Relaxed structures: Pm-3m NdZn(110) on R-3m B(01-12)

4 cells of NdZn(110) on 3 of B(01-12), with [1-10] along [01-1-1]; the film is strained by +0.5% and −2.5% in the plane and +0.8% along its normal. The learned potential PET-MAD placed the film on the substrate, for up to three pairs of terminations. DFT then relaxed up to 6 Å on each side of the interface, with the rest of the substrate held and the rest of the film rigid, and the same atoms of each slab alone.

The interface (180 B, 20 Nd and 20 Zn atoms), relaxed in r2SCAN+rVV10:
220
Lattice="0 5.0373 0 -14.688 0 0 0 0 43.2" pbc="T T F"
B -12.238 2.429 6.931
B -7.342 2.429 6.931
B -2.446 2.429 6.931
B -13.049 3.79 7.282
B -11.43 3.792 7.278
B -8.153 3.79 7.282
B -6.534 3.792 7.278
B -3.257 3.79 7.282
B -1.638 3.792 7.278
B -13.807 2.325 7.826
B -10.674 2.328 7.823
B -8.911 2.325 7.826
B -5.778 2.328 7.823
B -4.015 2.325 7.826
B -0.882 2.328 7.823
B -12.24 1.377 8.27
B -7.344 1.377 8.27
B -2.448 1.377 8.27
B -12.239 4.796 8.383
B -7.343 4.796 8.383
B -2.447 4.796 8.383
B -13.704 3.832 8.873
B -10.777 3.833 8.87
B -8.808 3.832 8.873
B -5.881 3.833 8.87
B -3.912 3.832 8.873
B -0.985 3.833 8.87
B -13.105 2.267 9.499
B -11.375 2.269 9.498
B -8.209 2.267 9.499
B -6.479 2.269 9.498
B -3.313 2.267 9.499
B -1.583 2.269 9.498
B -12.241 3.778 9.881
B -7.345 3.778 9.881
B -2.449 3.778 9.881
B -9.793 4.814 10.26
B -4.897 4.814 10.26
B -0.001 4.814 10.26
B -13.814 1.282 10.649
B -10.664 1.284 10.647
B -8.918 1.282 10.649
B -5.768 1.284 10.647
B -4.022 1.282 10.649
B -0.872 1.284 10.647
B -13.245 4.736 11.295
B -11.235 4.736 11.295
B -8.349 4.736 11.295
B -6.339 4.736 11.295
B -3.453 4.736 11.295
B -1.443 4.736 11.295
B -9.792 3.766 11.743
B -4.896 3.766 11.743
B 0 3.766 11.743
B -9.792 2.107 11.883
B -4.896 2.107 11.883
B 0 2.107 11.883
B -13.245 1.138 12.332
B -11.235 1.138 12.332
B -8.349 1.138 12.332
B -6.339 1.138 12.332
B -3.453 1.138 12.332
B -1.443 1.138 12.332
B -13.817 4.613 12.992
B -10.663 4.613 12.992
B -8.921 4.613 12.992
B -5.767 4.613 12.992
B -4.025 4.613 12.992
B -0.871 4.613 12.992
B -9.792 1.101 13.363
B -4.896 1.101 13.363
B 0 1.101 13.363
B -12.24 2.114 13.773
B -7.344 2.114 13.773
B -2.448 2.114 13.773
B -13.111 3.64 14.144
B -11.369 3.64 14.144
B -8.215 3.64 14.144
B -6.473 3.64 14.144
B -3.319 3.64 14.144
B -1.577 3.64 14.144
B -13.683 2.078 14.804
B -10.797 2.078 14.804
B -8.787 2.078 14.804
B -5.901 2.078 14.804
B -3.891 2.078 14.804
B -1.005 2.078 14.804
B -12.24 1.108 15.253
B -7.344 1.108 15.253
B -2.448 1.108 15.253
B -12.24 4.487 15.393
B -7.344 4.487 15.393
B -2.448 4.487 15.393
B -13.683 3.517 15.842
B -10.797 3.517 15.842
B -8.787 3.517 15.842
B -5.901 3.517 15.842
B -3.891 3.517 15.842
B -1.005 3.517 15.842
B -13.111 1.955 16.502
B -11.369 1.955 16.502
B -8.215 1.955 16.502
B -6.473 1.955 16.502
B -3.319 1.955 16.502
B -1.577 1.955 16.502
B -12.24 3.481 16.873
B -7.344 3.481 16.873
B -2.448 3.481 16.873
B -9.792 4.494 17.282
B -4.896 4.494 17.282
B 0 4.494 17.282
B -13.817 0.982 17.654
B -10.663 0.982 17.654
B -8.921 0.982 17.654
B -5.767 0.982 17.654
B -4.025 0.982 17.654
B -0.871 0.982 17.654
B -13.245 4.457 18.314
B -11.235 4.457 18.314
B -8.349 4.457 18.314
B -6.339 4.457 18.314
B -3.453 4.457 18.314
B -1.443 4.457 18.314
B -9.792 3.488 18.762
B -4.896 3.488 18.762
B 0 3.488 18.762
B -9.792 1.828 18.902
B -4.896 1.828 18.902
B 0 1.828 18.902
B -13.242 0.858 19.362
B -11.243 0.855 19.35
B -8.353 0.858 19.354
B -6.335 0.858 19.354
B -3.445 0.855 19.351
B -1.446 0.857 19.361
B -13.817 4.333 20.019
B -10.669 4.33 20.001
B -8.928 4.339 19.994
B -5.76 4.34 19.994
B -4.019 4.33 20.002
B -0.872 4.333 20.019
B -9.804 0.822 20.384
B -4.884 0.822 20.384
B 0 0.824 20.394
B -12.248 1.829 20.831
B -7.343 1.83 20.79
B -2.439 1.828 20.832
B -8.202 3.366 21.116
B -6.485 3.367 21.117
B -13.113 3.374 21.19
B -11.381 3.362 21.151
B -3.307 3.361 21.152
B -1.575 3.374 21.19
B -10.788 1.777 21.825
B -8.787 1.81 21.812
B -5.9 1.811 21.812
B -3.9 1.776 21.826
B -13.68 1.819 21.868
B -1.007 1.817 21.868
B -7.343 0.871 22.319
B -12.248 0.836 22.352
B -2.44 0.835 22.352
B -12.216 4.226 22.438
B -2.471 4.224 22.439
B -7.344 4.263 22.356
B -8.853 3.285 22.74
B -5.835 3.285 22.741
B -10.677 3.259 22.769
B -4.01 3.258 22.771
B -13.725 3.295 22.874
B -0.962 3.294 22.875
B -8.206 1.84 23.526
B -6.483 1.842 23.526
B -11.303 1.715 23.552
B -3.384 1.714 23.552
B -13.086 1.807 23.561
B -1.601 1.805 23.56
B -7.346 3.318 23.811
B -12.048 3.223 23.88
B -2.637 3.22 23.882
Nd -9.37 4.766 24.912
Nd -5.33 4.768 24.914
Zn -0.003 2.314 25.027
Nd -12.919 5.026 25.464
Nd -1.784 5.03 25.467
Zn -7.352 2.131 25.645
Zn -3.727 2.277 25.648
Zn -10.975 2.276 25.651
Zn -7.351 0.121 27.621
Zn -10.983 0.115 27.918
Zn -3.724 0.115 27.917
Nd -12.926 2.653 28.008
Nd -1.782 2.653 28.009
Nd -9.191 2.588 28.096
Nd -5.513 2.589 28.096
Zn -0.008 0.14 28.182
Nd -12.861 0.061 30.612
Nd -9.189 0.061 30.612
Nd -5.517 0.061 30.612
Nd -1.845 0.061 30.612
Zn -11.025 2.58 30.612
Zn -7.353 2.58 30.612
Zn -3.681 2.58 30.612
Zn -0.009 2.58 30.612
Nd -12.862 2.58 33.181
Nd -9.19 2.58 33.181
Nd -5.518 2.58 33.181
Nd -1.846 2.58 33.181
Zn -11.02 0.062 33.62
Zn -7.348 0.062 33.62
Zn -3.676 0.062 33.62
Zn -0.004 0.062 33.62
Zn -11.019 2.568 35.716
Zn -7.347 2.568 35.716
Zn -3.675 2.568 35.716
Zn -0.003 2.568 35.716
Nd -12.858 0.05 36.142
Nd -9.186 0.05 36.142
Nd -5.514 0.05 36.142
Nd -1.842 0.05 36.142

The strained slab of Pm-3m NdZn(110) alone (20 Nd and 20 Zn atoms), relaxed in r2SCAN+rVV10:
40
Lattice="0 5.0373 0 -14.688 0 0 0 0 25.6" pbc="T T F"
Nd -12.857 0.072 7.598
Nd -9.185 0.072 7.598
Nd -5.514 0.072 7.598
Nd -1.842 0.072 7.598
Zn -11.021 2.59 7.781
Zn -7.349 2.59 7.781
Zn -3.677 2.59 7.781
Zn -0.005 2.59 7.78
Zn -11.02 0.077 10.064
Zn -7.348 0.077 10.065
Zn -3.677 0.077 10.064
Zn -0.004 0.077 10.063
Nd -12.856 2.595 10.262
Nd -9.183 2.595 10.262
Nd -5.511 2.595 10.262
Nd -1.839 2.595 10.262
Nd -12.857 0.074 12.777
Nd -9.185 0.074 12.777
Nd -5.513 0.074 12.777
Nd -1.841 0.074 12.777
Zn -11.021 2.593 12.777
Zn -7.349 2.593 12.777
Zn -3.677 2.593 12.777
Zn -0.005 2.593 12.777
Nd -12.858 2.594 15.345
Nd -9.186 2.594 15.345
Nd -5.514 2.594 15.345
Nd -1.842 2.594 15.345
Zn -11.016 0.075 15.785
Zn -7.344 0.075 15.785
Zn -3.672 0.075 15.785
Zn 0 0.075 15.785
Zn -11.016 2.582 17.881
Zn -7.344 2.582 17.881
Zn -3.672 2.582 17.881
Zn 0 2.582 17.881
Nd -12.854 0.063 18.306
Nd -9.182 0.063 18.306
Nd -5.51 0.063 18.306
Nd -1.838 0.063 18.306
